Relaxed surfaces of NiCr2O7 (P21)

Miller indices refer to the conventional cell with roughly a = 5.0 Å, b = 8.4 Å, c = 7.3 Å, beta = 109.0°. A slab's termination, or an adsorbate's site, needn't be the most stable one. Unless it was free, the lattice is the bulk crystal's, which may come from another functional.

A (001) slab (8 Cr, 4 Ni and 28 O atoms), relaxed in r2SCAN+U:
40
Lattice="5.0113 0 0 0 8.0545 0 0 0 30.1597" pbc="T T F"
O 1.83 7.564 7.135
Cr 1.91 0.208 8.528
O 0.961 1.533 8.585
O 3.467 0.583 8.877
Ni 4.479 1.973 9.8
O 1.282 7.147 9.765
O 0.425 3.593 10.464
O 2.836 2.489 10.758
O 0.154 0.932 11.334
Cr 1.764 3.52 11.382
Cr 0.827 7.516 11.393
O 2.409 4.982 11.552
O 4.774 6.426 11.924
O 2.13 7.575 12.356
O 1.351 3.03 13.005
Ni 3.197 6.065 13.104
O 4.192 4.487 13.86
Cr 0.696 4.071 14.254
O 1.642 5.373 14.288
O 3.918 7.261 14.531
O 0.713 3.234 15.631
Cr 3.935 0.043 15.908
O 2.988 1.346 15.874
O 0.439 0.459 16.302
Ni 1.433 2.037 17.057
O 3.28 7.057 17.157
O 2.501 3.548 17.806
O 4.868 2.398 18.237
O 2.222 0.954 18.61
Cr 3.803 3.488 18.769
O 4.477 4.959 18.827
Cr 2.867 7.547 18.78
O 1.794 6.516 19.403
O 4.205 7.619 19.698
O 3.348 3.119 20.397
Ni 0.151 6 20.362
O 1.163 4.61 21.285
Cr 2.72 4.235 21.633
O 3.669 5.56 21.576
O 2.801 3.535 23.027
